Relaxed structures: Pnma Co2Si(100) on I-42d CaGeN2(100)

3 cells of Co2Si(100) on 2 of CaGeN2(100), with [001] along [001]; the film is strained by +1.2% and −1.0% in the plane and +0.2% along its normal. The learned potential PET-MAD placed the film on the substrate, for up to three pairs of terminations. DFT then relaxed up to 6 Å on each side of the interface, with the rest of the substrate held and the rest of the film rigid, and the same atoms of each slab alone.

The interface (28 Ca, 60 Co, 28 Ge, 56 N and 30 Si atoms), relaxed in r2SCAN+rVV10:
202
Lattice="0 7.0669 0 -10.8705 0 0 0 0 44.8" pbc="T T F"
N -9.001 6.686 6.917
N -3.566 6.686 6.917
N -7.928 0.117 7.155
N -2.493 0.117 7.155
Ca -5.62 0.204 8.202
Ca -0.185 0.204 8.202
Ge -10.857 3.68 8.318
Ge -5.422 3.68 8.318
Ge -8.322 1.911 8.354
Ge -2.887 1.911 8.354
Ca -8.158 4.976 8.379
Ca -2.723 4.976 8.379
N -6.727 2.555 9.126
N -1.292 2.555 9.126
N -9.11 0.924 9.715
N -3.675 0.924 9.715
N -9.909 4.194 9.874
N -4.474 4.194 9.874
N -6.777 6.134 10.064
N -1.342 6.134 10.064
Ca -10.809 1.825 11.035
Ca -5.373 1.825 11.035
Ge -8.133 7.062 11.018
Ge -2.697 7.062 11.018
Ca -8.072 3.397 11.148
Ca -2.637 3.397 11.148
Ge -10.841 5.295 11.069
Ge -5.406 5.295 11.069
N -9.494 6.212 11.97
N -4.059 6.212 11.97
N -7.214 0.936 12.359
N -1.778 0.936 12.359
N -6.352 4.46 12.439
N -0.917 4.46 12.439
N -9.512 2.65 12.845
N -4.076 2.65 12.845
Ca -5.435 0 13.773
Ca 0 0 13.773
Ge -8.153 1.767 13.773
Ge -2.718 1.767 13.773
Ge -5.435 3.533 13.773
Ge 0 3.533 13.773
Ca -8.153 5.3 13.773
Ca -2.718 5.3 13.773
N -6.794 2.65 14.702
N -1.359 2.65 14.702
N -9.081 0.883 15.132
N -3.646 0.883 15.132
N -9.942 4.417 15.132
N -4.507 4.417 15.132
N -6.794 6.184 15.562
N -1.359 6.184 15.562
Ge -8.153 0 16.491
Ge -2.718 0 16.491
Ca -5.435 1.767 16.491
Ca 0 1.767 16.491
Ca -8.153 3.533 16.491
Ca -2.718 3.533 16.491
Ge -5.435 5.3 16.491
Ge 0 5.3 16.491
N -9.512 6.184 17.419
N -4.076 6.184 17.419
N -7.224 0.883 17.85
N -1.789 0.883 17.85
N -6.364 4.417 17.85
N -0.928 4.417 17.85
N -9.512 2.65 18.28
N -4.076 2.65 18.28
Ca -5.435 0 19.208
Ca 0 0 19.208
Ge -8.153 1.767 19.208
Ge -2.718 1.767 19.208
Ge -5.435 3.533 19.208
Ge 0 3.533 19.208
Ca -8.153 5.3 19.208
Ca -2.718 5.3 19.208
N -6.794 2.65 20.137
N -1.359 2.65 20.137
N -9.031 0.777 20.526
N -3.61 0.778 20.52
N -4.467 4.342 20.588
N -9.917 4.355 20.582
N -6.717 6.151 21.015
N -1.295 6.154 21.024
Ca -10.803 1.831 21.787
Ca -5.341 1.833 21.859
Ge -10.784 5.294 21.949
Ge -5.342 5.289 21.938
Ge -8.065 7.052 21.922
Ge -2.647 0.018 21.952
Ca -2.594 3.638 21.992
Ca -8.091 3.653 21.958
N -9.33 6.067 22.867
N -3.971 6.122 22.892
N -1.674 1.104 23.12
N -7.127 1.012 23.217
N -6.293 4.382 23.299
N -0.847 4.546 23.391
N -9.613 2.609 23.616
N -3.973 2.594 23.649
Ca -10.85 0.018 24.439
Ge -8.204 1.794 24.479
Ge -2.543 1.815 24.644
Ge -5.258 3.51 24.552
Ca -5.325 0.06 24.701
Ge -10.833 3.538 24.721
Ca -2.592 5.15 24.949
Ca -8.064 5.188 24.921
N -3.175 0.269 25.484
N -8.807 0.459 25.801
N -0.479 5.815 26.326
N -6.257 5.616 26.438
Co -1.431 2.918 26.485
Co -8.689 2.195 26.639
Co -5.271 3.737 26.735
Co -10.235 4.404 26.897
Co -10.139 0.011 27.103
Co -7.438 0.117 27.106
Co -3.329 0.088 27.173
Si -3.395 2.531 27.623
Co -7.206 4.648 27.785
Si -10.616 2.297 27.861
Si -6.923 2.375 27.883
Co -3.321 4.79 27.874
Si -1.347 5.838 27.877
Si -5.26 5.97 27.888
Co -1.583 1.086 28.412
Co -5.136 1.164 28.358
Si -8.96 5.761 28.48
Co -8.794 1.059 28.783
Co -8.888 3.465 29.008
Co -1.468 3.582 28.957
Co -5.231 3.654 29.087
Co -6.942 6.633 29.441
Co -3.383 6.649 29.506
Co -10.75 6.689 29.489
Co -3.391 2.09 29.962
Co -6.962 2.038 30.147
Co -10.648 2.061 30.156
Si -10.643 4.391 30.216
Si -7.035 4.372 30.217
Si -3.356 4.378 30.195
Si -5.148 0.808 30.627
Si -1.628 0.845 30.674
Co -8.836 5.625 30.82
Si -8.812 0.896 30.931
Co -5.182 5.568 30.87
Co -1.591 5.593 30.874
Co -8.814 3.19 31.449
Co -1.603 3.153 31.425
Co -5.165 3.13 31.464
Co -6.958 0.045 31.863
Co -10.677 0.06 31.877
Co -3.392 0.072 31.887
Co -10.632 4.669 32.5
Co -7.008 4.669 32.5
Co -3.385 4.669 32.5
Si -10.632 2.346 32.627
Si -7.008 2.346 32.627
Si -3.385 2.346 32.627
Si -8.819 5.878 33.11
Si -5.196 5.878 33.11
Si -1.572 5.878 33.11
Co -8.821 1.142 33.255
Co -5.197 1.142 33.255
Co -1.574 1.142 33.255
Co -8.82 3.556 33.869
Co -5.197 3.556 33.869
Co -1.573 3.556 33.869
Co -10.632 6.689 34.247
Co -7.008 6.689 34.247
Co -3.385 6.689 34.247
Co -10.633 2.029 34.905
Co -7.01 2.029 34.905
Co -3.386 2.029 34.905
Si -10.631 4.36 34.954
Si -7.008 4.36 34.954
Si -3.384 4.36 34.954
Si -8.82 0.862 35.547
Si -5.196 0.862 35.547
Si -1.573 0.862 35.547
Co -8.821 5.568 35.555
Co -5.197 5.568 35.555
Co -1.574 5.568 35.555
Co -8.821 3.188 36.301
Co -5.198 3.188 36.301
Co -1.574 3.188 36.301
Co -10.633 7.021 36.663
Co -7.009 7.021 36.663
Co -3.386 7.021 36.663
Co -10.631 4.676 37.17
Co -7.007 4.676 37.17
Co -3.384 4.676 37.17
Si -10.634 2.301 37.301
Si -7.01 2.301 37.301
Si -3.387 2.301 37.301
Si -8.819 5.932 37.777
Si -5.196 5.932 37.777
Si -1.572 5.932 37.777
Co -8.822 1.111 37.889
Co -5.198 1.111 37.889
Co -1.575 1.111 37.889

The strained slab of Pnma Co2Si(100) alone (60 Co and 30 Si atoms), relaxed in r2SCAN+rVV10:
90
Lattice="0 7.0669 0 -10.8705 0 0 0 0 25.6" pbc="T T F"
Co -8.821 3.463 7.312
Co -5.194 3.463 7.312
Co -1.571 3.459 7.309
Co -10.627 0.064 7.56
Co -7.007 0.065 7.561
Co -3.387 0.065 7.56
Si -10.632 2.326 8.111
Si -7.007 2.327 8.11
Si -3.382 2.326 8.11
Si -8.818 5.962 8.319
Si -5.195 5.962 8.317
Si -1.572 5.964 8.305
Co -10.631 4.663 8.394
Co -7.007 4.662 8.394
Co -3.382 4.663 8.394
Co -8.818 1.193 8.861
Co -5.196 1.194 8.861
Co -1.572 1.188 8.861
Co -8.819 3.57 9.567
Co -5.194 3.57 9.567
Co -1.571 3.568 9.564
Co -10.632 6.689 9.855
Co -7.006 6.69 9.855
Co -3.382 6.689 9.855
Co -10.631 2.057 10.496
Co -7.007 2.058 10.496
Co -3.383 2.058 10.495
Si -10.631 4.391 10.688
Si -7.007 4.392 10.688
Si -3.382 4.392 10.688
Si -8.819 0.839 11.102
Si -5.195 0.839 11.102
Si -1.572 0.839 11.103
Co -8.819 5.605 11.269
Co -5.194 5.605 11.27
Co -1.572 5.605 11.272
Co -8.819 3.136 11.898
Co -5.195 3.135 11.898
Co -1.572 3.136 11.897
Co -10.63 0.075 12.273
Co -7.007 0.075 12.273
Co -3.384 0.075 12.273
Co -10.63 4.678 12.925
Co -7.007 4.678 12.925
Co -3.383 4.678 12.925
Si -10.63 2.355 13.052
Si -7.007 2.355 13.052
Si -3.383 2.355 13.052
Si -8.818 5.887 13.535
Si -5.194 5.887 13.535
Si -1.571 5.887 13.535
Co -8.819 1.151 13.68
Co -5.196 1.151 13.68
Co -1.572 1.151 13.68
Co -8.819 3.564 14.294
Co -5.195 3.564 14.294
Co -1.572 3.564 14.294
Co -10.63 6.698 14.672
Co -7.007 6.698 14.672
Co -3.383 6.698 14.672
Co -10.632 2.038 15.331
Co -7.008 2.038 15.331
Co -3.385 2.038 15.331
Si -10.63 4.369 15.379
Si -7.006 4.369 15.379
Si -3.383 4.369 15.379
Si -8.818 0.87 15.973
Si -5.195 0.87 15.973
Si -1.571 0.87 15.973
Co -8.819 5.577 15.98
Co -5.196 5.577 15.98
Co -1.572 5.577 15.98
Co -8.82 3.196 16.726
Co -5.196 3.196 16.726
Co -1.573 3.196 16.726
Co -10.631 7.029 17.088
Co -7.008 7.029 17.088
Co -3.384 7.029 17.088
Co -10.629 4.685 17.595
Co -7.006 4.685 17.595
Co -3.382 4.685 17.595
Si -10.632 2.309 17.726
Si -7.009 2.309 17.726
Si -3.385 2.309 17.726
Si -8.818 5.941 18.202
Si -5.194 5.941 18.202
Si -1.571 5.941 18.202
Co -8.82 1.12 18.314
Co -5.197 1.12 18.314
Co -1.573 1.12 18.314

The interface (28 Ca, 60 Co, 28 Ge, 56 N and 30 Si atoms), relaxed in r2SCAN+rVV10:
202
Lattice="0 7.0669 0 -10.8705 0 0 0 0 44.8" pbc="T T F"
N -9.001 6.686 6.89
N -3.566 6.686 6.89
N -7.928 0.117 7.128
N -2.493 0.117 7.128
Ca -5.62 0.204 8.175
Ca -0.185 0.204 8.175
Ge -8.322 1.911 8.327
Ge -2.887 1.911 8.327
Ge -10.857 3.68 8.291
Ge -5.422 3.68 8.291
Ca -8.158 4.976 8.352
Ca -2.723 4.976 8.352
N -6.727 2.555 9.099
N -1.292 2.555 9.099
N -9.11 0.924 9.688
N -3.675 0.924 9.688
N -9.909 4.194 9.847
N -4.474 4.194 9.847
N -6.777 6.134 10.037
N -1.342 6.134 10.037
Ca -10.809 1.825 11.009
Ca -5.373 1.825 11.009
Ge -10.841 5.295 11.042
Ge -5.406 5.295 11.042
Ge -8.133 7.062 10.991
Ge -2.697 7.062 10.991
Ca -8.072 3.397 11.121
Ca -2.637 3.397 11.121
N -9.494 6.212 11.943
N -4.059 6.212 11.943
N -7.214 0.936 12.332
N -1.778 0.936 12.332
N -6.352 4.46 12.412
N -0.917 4.46 12.412
N -9.512 2.65 12.818
N -4.076 2.65 12.818
Ca -5.435 0 13.746
Ca 0 0 13.746
Ge -8.153 1.767 13.746
Ge -2.718 1.767 13.746
Ge -5.435 3.533 13.746
Ge 0 3.533 13.746
Ca -8.153 5.3 13.746
Ca -2.718 5.3 13.746
N -6.794 2.65 14.675
N -1.359 2.65 14.675
N -9.081 0.883 15.105
N -3.646 0.883 15.105
N -9.942 4.417 15.105
N -4.507 4.417 15.105
N -6.794 6.184 15.536
N -1.359 6.184 15.536
Ge -8.153 0 16.464
Ge -2.718 0 16.464
Ca -5.435 1.767 16.464
Ca 0 1.767 16.464
Ca -8.153 3.533 16.464
Ca -2.718 3.533 16.464
Ge -5.435 5.3 16.464
Ge 0 5.3 16.464
N -9.512 6.184 17.392
N -4.076 6.184 17.392
N -7.224 0.883 17.823
N -1.789 0.883 17.823
N -6.364 4.417 17.823
N -0.928 4.417 17.823
N -9.512 2.65 18.253
N -4.076 2.65 18.253
Ca -5.435 0 19.182
Ca 0 0 19.182
Ge -8.153 1.767 19.182
Ge -2.718 1.767 19.182
Ge -5.435 3.533 19.182
Ge 0 3.533 19.182
Ca -8.153 5.3 19.182
Ca -2.718 5.3 19.182
N -6.794 2.65 20.11
N -1.359 2.65 20.11
N -9.083 0.834 20.489
N -3.632 0.847 20.509
N -9.933 4.409 20.537
N -4.507 4.374 20.578
N -6.825 6.068 20.984
N -1.364 6.128 21.025
Ca -8.09 3.513 21.841
Ge -8.116 0.018 21.854
Ge -2.728 0.015 21.914
Ca -0.015 1.714 21.857
Ca -5.262 2.009 21.923
Ca -2.597 3.757 21.894
Ge -10.814 5.283 21.936
Ge -5.433 5.291 21.937
N -9.459 6.199 22.829
N -4.135 6.274 22.826
N -7.17 1.18 22.966
N -1.78 0.863 23.29
N -6.344 4.351 23.334
N -0.874 4.375 23.301
N -9.551 2.689 23.626
N -3.766 3.032 23.764
Ge -8.112 1.815 24.416
Ge -0.163 3.28 24.595
Ca -8.319 4.992 24.592
Ca -5.71 7.025 24.569
Ca -10.712 0.113 24.695
Ge -2.623 1.847 24.66
Ge -5.281 3.581 24.738
Ca -2.778 5.469 24.707
N -8.35 0.22 25.458
N -3.88 0.859 25.805
N -4.86 5.216 25.814
N -0.862 5.638 26.055
Co -1.028 2.262 26.431
Co -7.889 2.094 26.62
Co -5.133 2.135 26.604
Co -8.31 6.69 27.134
Si -1.05 4.367 27.208
Co -4.684 6.727 27.155
Si -2.905 1.132 27.319
Si -4.763 4.34 27.307
Co -1.09 6.854 27.349
Si -8.266 4.385 27.438
Si -10.112 0.993 27.734
Si -6.497 0.804 27.934
Co -10.095 3.232 27.993
Co -2.911 3.277 27.977
Co -6.513 3.216 28.199
Co -10.082 5.635 28.547
Co -2.897 5.641 28.526
Co -6.494 5.607 28.579
Co -4.603 1.644 28.93
Co -1.121 1.739 28.912
Co -8.33 1.71 28.999
Co -1.064 4.189 29.526
Co -4.675 4.157 29.63
Co -8.333 4.157 29.69
Si -8.311 6.495 29.692
Si -4.67 6.488 29.685
Si -1.073 6.515 29.677
Si -10.159 2.937 30.216
Si -2.861 2.93 30.199
Co -10.134 0.627 30.325
Co -6.486 0.633 30.329
Co -2.866 0.613 30.379
Si -6.494 2.963 30.366
Co -2.86 5.249 30.937
Co -10.15 5.259 30.944
Co -6.493 5.267 30.967
Co -8.339 2.143 31.388
Co -4.66 2.145 31.368
Co -1.071 2.162 31.361
Co -8.312 6.771 31.967
Co -4.691 6.767 31.977
Co -1.061 6.771 31.982
Si -8.312 4.453 32.121
Si -4.688 4.453 32.121
Si -1.065 4.453 32.121
Si -10.124 0.92 32.617
Si -6.5 0.92 32.617
Si -2.877 0.92 32.617
Co -10.124 3.243 32.743
Co -6.5 3.243 32.743
Co -2.877 3.243 32.743
Co -10.124 5.663 33.346
Co -6.5 5.663 33.346
Co -2.877 5.663 33.346
Co -8.313 1.733 33.756
Co -4.689 1.733 33.756
Co -1.066 1.733 33.756
Co -8.312 4.142 34.405
Co -4.689 4.142 34.405
Co -1.065 4.142 34.405
Si -8.311 6.476 34.437
Si -4.688 6.476 34.437
Si -1.064 6.476 34.437
Si -10.123 2.922 35.018
Si -6.499 2.922 35.018
Si -2.876 2.922 35.018
Co -10.124 0.593 35.073
Co -6.501 0.593 35.073
Co -2.877 0.593 35.073
Co -10.123 5.241 35.721
Co -6.5 5.241 35.721
Co -2.876 5.241 35.721
Co -8.311 2.058 36.197
Co -4.688 2.058 36.197
Co -1.064 2.058 36.197
Co -8.312 6.766 36.675
Co -4.688 6.766 36.675
Co -1.065 6.766 36.675
Si -8.311 4.481 37.018
Si -4.687 4.481 37.018
Si -1.064 4.481 37.018
Si -10.123 0.933 37.368
Si -6.5 0.933 37.368
Si -2.876 0.933 37.368
Co -10.123 3.234 37.363
Co -6.499 3.234 37.363
Co -2.876 3.234 37.363
Co -10.122 5.707 37.937
Co -6.498 5.707 37.937
Co -2.875 5.707 37.937

The strained slab of Pnma Co2Si(100) alone (60 Co and 30 Si atoms), relaxed in r2SCAN+rVV10:
90
Lattice="0 7.0669 0 -10.8705 0 0 0 0 25.6" pbc="T T F"
Co -8.307 2.204 7.207
Co -4.684 2.203 7.206
Co -1.06 2.204 7.207
Si -8.307 4.474 7.762
Si -4.684 4.474 7.762
Si -1.06 4.474 7.762
Co -8.307 6.787 7.79
Co -4.684 6.787 7.79
Co -1.06 6.787 7.79
Si -10.119 0.939 8.145
Si -6.495 0.939 8.145
Si -2.872 0.939 8.145
Co -10.119 3.215 8.495
Co -6.496 3.215 8.495
Co -2.872 3.215 8.495
Co -10.119 5.565 8.953
Co -6.495 5.565 8.953
Co -2.872 5.565 8.953
Co -8.307 1.71 9.435
Co -4.684 1.71 9.435
Co -1.06 1.71 9.435
Co -8.307 4.123 10.07
Co -4.684 4.123 10.07
Co -1.06 4.123 10.07
Si -8.307 6.453 10.118
Si -4.684 6.453 10.118
Si -1.06 6.453 10.118
Si -10.119 2.926 10.718
Si -6.495 2.926 10.718
Si -2.872 2.926 10.719
Co -10.119 0.603 10.758
Co -6.495 0.603 10.758
Co -2.872 0.603 10.758
Co -10.119 5.239 11.373
Co -6.495 5.239 11.373
Co -2.872 5.239 11.373
Co -8.307 2.131 11.825
Co -4.684 2.131 11.825
Co -1.06 2.131 11.825
Co -8.307 6.756 12.404
Co -4.684 6.756 12.404
Co -1.06 6.756 12.404
Si -8.307 4.438 12.557
Si -4.684 4.438 12.557
Si -1.06 4.438 12.557
Si -10.119 0.905 13.053
Si -6.495 0.905 13.053
Si -2.872 0.905 13.053
Co -10.119 3.227 13.18
Co -6.495 3.227 13.18
Co -2.872 3.227 13.18
Co -10.119 5.648 13.783
Co -6.495 5.648 13.783
Co -2.872 5.648 13.783
Co -8.308 1.718 14.193
Co -4.684 1.718 14.193
Co -1.061 1.718 14.193
Co -8.307 4.127 14.842
Co -4.684 4.127 14.842
Co -1.06 4.127 14.842
Si -8.307 6.46 14.873
Si -4.683 6.46 14.873
Si -1.06 6.46 14.873
Co -10.12 0.578 15.51
Co -6.496 0.578 15.51
Co -2.873 0.578 15.51
Si -10.118 2.906 15.455
Si -6.494 2.906 15.455
Si -2.871 2.906 15.455
Co -10.119 5.226 16.157
Co -6.495 5.226 16.157
Co -2.872 5.226 16.157
Co -8.306 2.042 16.633
Co -4.683 2.042 16.633
Co -1.06 2.042 16.633
Co -8.307 6.751 17.111
Co -4.683 6.751 17.111
Co -1.06 6.751 17.111
Si -8.306 4.466 17.455
Si -4.682 4.466 17.455
Si -1.059 4.466 17.455
Si -10.119 0.918 17.804
Si -6.495 0.918 17.804
Si -2.872 0.918 17.804
Co -10.118 3.219 17.799
Co -6.495 3.219 17.799
Co -2.871 3.219 17.799
Co -10.117 5.692 18.373
Co -6.494 5.692 18.373
Co -2.87 5.692 18.373

The interface (28 Ca, 60 Co, 28 Ge, 56 N and 30 Si atoms), relaxed in r2SCAN+rVV10:
202
Lattice="0 7.0669 0 -10.8705 0 0 0 0 44.8" pbc="T T F"
N -7.6 0.065 7.191
N -2.165 0.065 7.191
N -9.196 2.83 7.21
N -3.761 2.83 7.21
Ca -7.935 5.045 7.926
Ca -2.5 5.045 7.926
Ca -5.449 0.143 7.993
Ca -0.014 0.143 7.993
Ge -8.079 1.562 8.026
Ge -2.644 1.562 8.026
Ge -10.455 3.284 8.366
Ge -5.019 3.284 8.366
N -6.617 2.614 8.849
N -1.181 2.614 8.849
N -9.876 4.641 9.409
N -4.441 4.641 9.409
N -9.026 1.238 9.644
N -3.59 1.238 9.644
N -6.795 6.224 9.895
N -1.36 6.224 9.895
Ge -8.179 0.031 10.814
Ge -2.743 0.031 10.814
Ca -8.167 3.447 10.757
Ca -2.732 3.447 10.757
Ge -5.467 5.347 10.837
Ge -0.031 5.347 10.837
Ca -5.473 1.644 10.932
Ca -0.038 1.644 10.932
N -9.555 6.245 11.749
N -4.12 6.245 11.749
N -6.368 4.351 12.136
N -0.933 4.351 12.136
N -7.249 0.808 12.244
N -1.814 0.808 12.244
N -9.512 2.65 12.617
N -4.076 2.65 12.617
Ca -5.435 0 13.545
Ca 0 0 13.545
Ge -8.153 1.767 13.545
Ge -2.718 1.767 13.545
Ge -5.435 3.533 13.545
Ge 0 3.533 13.545
Ca -8.153 5.3 13.545
Ca -2.718 5.3 13.545
N -6.794 2.65 14.474
N -1.359 2.65 14.474
N -9.081 0.883 14.904
N -3.646 0.883 14.904
N -9.942 4.417 14.904
N -4.507 4.417 14.904
N -6.794 6.184 15.335
N -1.359 6.184 15.335
Ge -8.153 0 16.263
Ge -2.718 0 16.263
Ca -5.435 1.767 16.263
Ca 0 1.767 16.263
Ca -8.153 3.533 16.263
Ca -2.718 3.533 16.263
Ge -5.435 5.3 16.263
Ge 0 5.3 16.263
N -9.512 6.184 17.191
N -4.076 6.184 17.191
N -7.224 0.883 17.622
N -1.789 0.883 17.622
N -6.364 4.417 17.622
N -0.928 4.417 17.622
N -9.512 2.65 18.052
N -4.076 2.65 18.052
Ca -5.435 0 18.981
Ca 0 0 18.981
Ge -8.153 1.767 18.981
Ge -2.718 1.767 18.981
Ge -5.435 3.533 18.981
Ge 0 3.533 18.981
Ca -8.153 5.3 18.981
Ca -2.718 5.3 18.981
N -6.794 2.65 19.909
N -1.359 2.65 19.909
N -9.947 4.453 20.326
N -4.514 4.488 20.277
N -3.642 0.882 20.353
N -9.112 0.97 20.392
N -6.823 6.223 20.734
N -1.391 6.125 20.783
Ca -8.229 3.382 21.625
Ge -5.482 5.306 21.634
Ca -5.43 1.784 21.712
Ca -2.716 3.686 21.679
Ge 0 5.293 21.731
Ge -2.747 7.024 21.701
Ge -8.18 7.065 21.685
Ca -0.097 1.814 21.771
N -4.142 6.154 22.644
N -9.504 6.177 22.658
N -6.358 4.161 22.802
N -7.181 0.833 23.024
N -0.883 4.282 23.024
N -1.749 0.674 23.127
N -3.94 2.627 23.448
N -9.513 2.54 23.604
Ge -5.271 3.655 24.215
Ge -8.034 1.779 24.345
Ca -8.015 5.224 24.335
Ge -2.652 1.689 24.396
Ca -2.64 5.616 24.432
Ca -10.635 0.264 24.54
Ge -10.734 3.73 24.533
Ca -5.524 0.213 24.665
N -6.549 2.556 25.214
N -1.233 2.553 25.266
N -3.502 0.546 25.638
N -8.474 0.488 25.761
Co -5.863 4.106 26.32
Co -9.774 4.825 26.438
Co -2.077 3.774 26.472
Co -7.365 1.842 26.812
Co -3.952 1.809 26.94
Co -0.685 1.806 26.944
Co -7.569 6.351 27.131
Co -3.994 6.396 27.134
Si -9.455 0.622 27.324
Si -7.749 4.116 27.549
Co -0.394 6.393 27.497
Si -4.019 4.06 27.613
Si -0.405 4.056 27.799
Si -5.812 0.45 27.991
Si -2.242 0.4 28.073
Co -9.446 2.757 28.135
Co -5.801 2.732 28.366
Co -2.277 2.653 28.494
Co -5.836 5.23 28.658
Co -2.259 5.177 28.735
Co -9.422 5.294 28.768
Co -7.767 1.142 29.103
Co -0.325 1.19 29.227
Co -4.059 1.234 29.264
Co -7.668 3.678 29.811
Co -4.034 3.706 29.913
Co -0.397 3.656 29.947
Si -7.645 5.993 29.942
Si -4.052 6.01 29.933
Si -0.4 6.003 29.916
Si -9.447 2.412 30.387
Co -5.873 0.157 30.541
Co -2.214 0.157 30.542
Co -9.466 0.105 30.63
Si -5.87 2.501 30.557
Si -2.215 2.508 30.659
Co -9.457 4.763 31.2
Co -5.865 4.804 31.171
Co -2.215 4.825 31.197
Co -7.677 1.663 31.581
Co -4.052 1.65 31.622
Co -0.372 1.656 31.619
Co -7.658 6.283 32.237
Co -4.034 6.283 32.237
Co -0.411 6.283 32.237
Si -7.658 3.96 32.364
Si -4.034 3.96 32.364
Si -0.411 3.96 32.364
Si -9.469 0.426 32.847
Si -5.845 0.426 32.847
Si -2.222 0.426 32.847
Co -9.47 2.756 32.991
Co -5.846 2.756 32.991
Co -2.223 2.756 32.991
Co -9.47 5.17 33.606
Co -5.846 5.17 33.606
Co -2.223 5.17 33.606
Co -7.658 1.236 33.984
Co -4.034 1.236 33.984
Co -0.411 1.236 33.984
Co -7.659 3.643 34.642
Co -4.035 3.643 34.642
Co -0.412 3.643 34.642
Si -7.657 5.974 34.691
Si -4.034 5.974 34.691
Si -0.41 5.974 34.691
Co -9.47 0.115 35.292
Co -5.846 0.115 35.292
Co -2.223 0.115 35.292
Si -9.469 2.476 35.284
Si -5.846 2.476 35.284
Si -2.222 2.476 35.284
Co -9.47 4.802 36.038
Co -5.847 4.802 36.038
Co -2.223 4.802 36.038
Co -7.658 1.568 36.4
Co -4.035 1.568 36.4
Co -0.411 1.568 36.4
Co -7.656 6.29 36.907
Co -4.033 6.29 36.907
Co -0.409 6.29 36.907
Si -7.659 3.915 37.038
Si -4.036 3.915 37.038
Si -0.412 3.915 37.038
Si -9.468 0.479 37.514
Si -5.845 0.479 37.514
Si -2.221 0.479 37.514
Co -9.471 2.725 37.625
Co -5.847 2.725 37.625
Co -2.224 2.725 37.625
